Relaxed surfaces of Ge3TeS2 (C2/m)

Miller indices refer to the conventional cell with roughly a = 6.5 Å, b = 11.2 Å, c = 8.4 Å, beta = 107.2°. A slab's termination, or an adsorbate's site, needn't be the most stable one. Unless it was free, the lattice is the bulk crystal's, which may come from another functional.

A (001) slab (12 Ge, 8 S and 4 Te atoms), relaxed in r2SCAN+rVV10:
24
Lattice="6.4467 0 0 3.2233 5.5933 0 0 0 27.4395" pbc="T T F"
Te 2.673 0 7.116
S 5.895 1.865 7.535
S 2.671 3.729 7.535
Ge 0.452 0 8.715
Ge 3.782 1.929 8.713
Ge 7.006 3.664 8.713
Ge 4.889 0 10.683
Ge 1.56 1.927 10.675
Ge 4.783 3.666 10.675
S 5.895 1.872 11.858
S 2.671 3.721 11.858
Te 2.66 0 12.277
Te 5.368 0 15.163
S 2.134 1.872 15.581
S 5.357 3.721 15.581
Ge 3.139 0 16.756
Ge 6.468 1.927 16.764
Ge 3.245 3.666 16.764
Ge 1.129 0 18.724
Ge 4.246 1.929 18.726
Ge 7.469 3.664 18.726
S 2.134 1.865 19.904
S 5.357 3.729 19.904
Te 5.355 0 20.323
